Relaxed structures from a DFT study of the aqueous cleavage of the Sc-N bond of Sc(OH)2(H2O)-NHSc(OH)2(H2O) (a cluster model of ScN) by H3PO4; 3 further explicit waters

They can include metastable forms and fragments. Learned potentials proposed many of the starting structures.

The reactants' complex (18 H, 1 N, 13 O, 1 P and 2 Sc atoms, singlet), relaxed in B3LYP-D4 in a continuum of water:
35
pbc="F F F"
O -0.244 0.093 2.835
Sc -0.185 -1.447 1.474
O -0.473 -2.986 2.617
O -0.025 -2.626 -0.383
N -1.981 -0.626 0.512
Sc -1.727 1.345 -0.333
O -1.708 1.915 1.765
O -3.316 2.344 -0.807
O -1.4 0.515 -2.279
O 2.683 -0.821 -3.773
P 1.945 -0.483 -2.36
O 1.852 1.032 -2.242
O 2.832 -1.155 -1.328
O 0.541 -1.124 -2.417
O 1.87 -0.949 1.06
O 0.288 1.968 -0.435
O 1.674 1.674 1.881
H -0.354 -0.09 3.779
H -0.629 -3.899 2.338
H 0.597 -3.37 -0.366
H 0.207 -2.081 -1.208
H -2.711 -0.584 1.231
H -2.326 -1.282 -0.195
H -3.473 2.93 -1.559
H -2.148 0.2 -2.809
H -0.631 -0.158 -2.386
H 2.241 -0.414 -4.536
H -1.437 2.811 2.018
H 0.906 1.604 -1.166
H 2.257 -1.064 0.125
H 2.103 -0.038 1.343
H -1.151 1.258 2.313
H 0.812 1.974 0.406
H 2.123 2.321 2.444
H 0.99 1.215 2.442

The products' complex (18 H, 1 N, 13 O, 1 P and 2 Sc atoms, singlet), relaxed in B3LYP-D4 in a continuum of water:
35
pbc="F F F"
O 1.789 -1.255 -2.777
Sc -0.005 -0.014 -2.78
O -0.451 -0.047 -4.655
O -1.4 1.044 -1.789
N -0.867 -1.795 -1.677
Sc -0.729 -0.164 1.981
O -0.008 1.893 1.406
O -1.657 -1.794 2.525
O -2.227 0.298 0.489
O 2.898 -1.203 -0.501
P 2.215 -0.345 0.566
O 0.718 -0.827 0.74
O 2.135 1.145 0.113
O 2.9 -0.45 1.934
O 1.428 1.529 -2.289
O -1.811 1.052 3.52
O 0.867 -0.241 3.503
H 1.715 -2.178 -3.066
H -1.198 0.374 -5.102
H -2.912 -0.369 0.333
H -1.376 2.011 -1.833
H -0.638 -2.708 -2.076
H -1.879 -1.771 -1.533
H -2.58 -1.965 2.752
H -1.912 0.626 -0.441
H -0.424 -1.742 -0.75
H 2.272 -1.263 -1.859
H 0.856 1.756 0.896
H -2.656 0.719 3.861
H 1.755 1.405 -1.308
H 2.227 1.565 -2.839
H 0.183 2.532 2.109
H -1.93 2.007 3.393
H 0.943 0.48 4.146
H 1.758 -0.303 3.005

An intermediate (18 H, 1 N, 13 O, 1 P and 2 Sc atoms, singlet), relaxed in B3LYP-D4 in a continuum of water:
35
pbc="F F F"
O 2.346 0.085 -1.993
Sc 0.399 0.199 -2.944
O -0.232 0.416 -4.744
O 0.603 2.261 -2.385
N -1.165 -0.044 -1.5
Sc -0.416 -0.737 0.473
O 0.031 -1.626 2.445
O 0.074 -2.462 -0.475
O -2.49 -0.988 1.202
O 1.267 2.702 0.014
P 1.05 1.593 1.041
O 1.484 0.19 0.429
O -0.475 1.283 1.251
O 1.762 1.866 2.354
O 1.286 -0.034 4.12
O -2.377 0.916 3.082
O 0.55 -1.968 -2.916
H 2.145 0.128 -0.996
H 0.16 0.585 -5.611
H -0.092 2.887 -2.638
H 0.861 2.465 -1.399
H -1.845 -0.734 -1.835
H -0.671 -2.096 2.919
H 0.604 -3.149 -0.048
H -3.214 -0.882 0.564
H -2.659 -0.331 1.935
H 0.508 -1.055 3.124
H 2.873 -0.717 -2.137
H -1.628 1.236 2.514
H 1.514 0.713 3.485
H 2.137 -0.4 4.405
H -0.046 -2.467 -3.494
H -3.034 1.627 3.073
H -1.69 0.825 -1.371
H 0.38 -2.291 -1.945

An intermediate (18 H, 1 N, 13 O, 1 P and 2 Sc atoms, singlet), relaxed in B3LYP-D4 in a continuum of water:
35
pbc="F F F"
O -0.521 -0.104 3.035
Sc -0.729 -1.675 1.791
O -1.64 -3.109 2.725
O -0.399 -2.652 -0.196
N -2.098 -0.518 0.561
Sc -1.129 0.999 -0.715
O 0.202 2.437 -1.782
O -2.591 2.307 -0.795
O -1.937 0.1 -2.585
O 2.305 -1.062 -2.791
P 1.99 -0.307 -1.39
O 0.451 -0.345 -1.217
O 2.468 1.135 -1.51
O 2.7 -1.142 -0.352
O 1.446 -1.804 1.799
O -0.207 1.677 1.122
O 2.377 2.41 0.878
H -1.263 0.161 3.598
H -1.875 -3.197 3.658
H 0.272 -3.35 -0.237
H -0.057 -1.903 -0.758
H -2.767 -0.032 1.166
H -2.666 -1.125 -0.038
H -2.911 2.855 -1.522
H -2.889 0.114 -2.77
H -1.61 -0.766 -2.878
H 1.94 -0.601 -3.564
H 0.216 3.367 -1.51
H 0.746 1.961 1.089
H 1.95 -1.546 0.951
H 1.896 -1.36 2.533
H 1.145 2.099 -1.749
H -0.304 1.068 1.921
H 2.959 1.968 1.515
H 2.529 1.942 0.016

A reactant or product on its own (6 H, 7 O, 1 P and 1 Sc atoms, singlet), relaxed in B3LYP-D4 in a continuum of water:
15
pbc="F F F"
O 1.947 0.463 2.748
P 0.66 0.39 2.018
O 0.197 1.811 1.493
O -0.455 -0.08 3.073
O 0.596 -0.577 0.823
Sc -0.164 -0.483 -1.038
O -0.787 1.376 -0.868
O -1.548 -1.745 -1.401
O 1.339 -0.639 -2.553
H -0.255 1.771 0.578
H -1.348 -0.174 2.7
H -1.691 1.675 -1.043
H -2.172 -2.285 -0.9
H 2.105 -0.042 -2.618
H 1.576 -1.462 -3.013
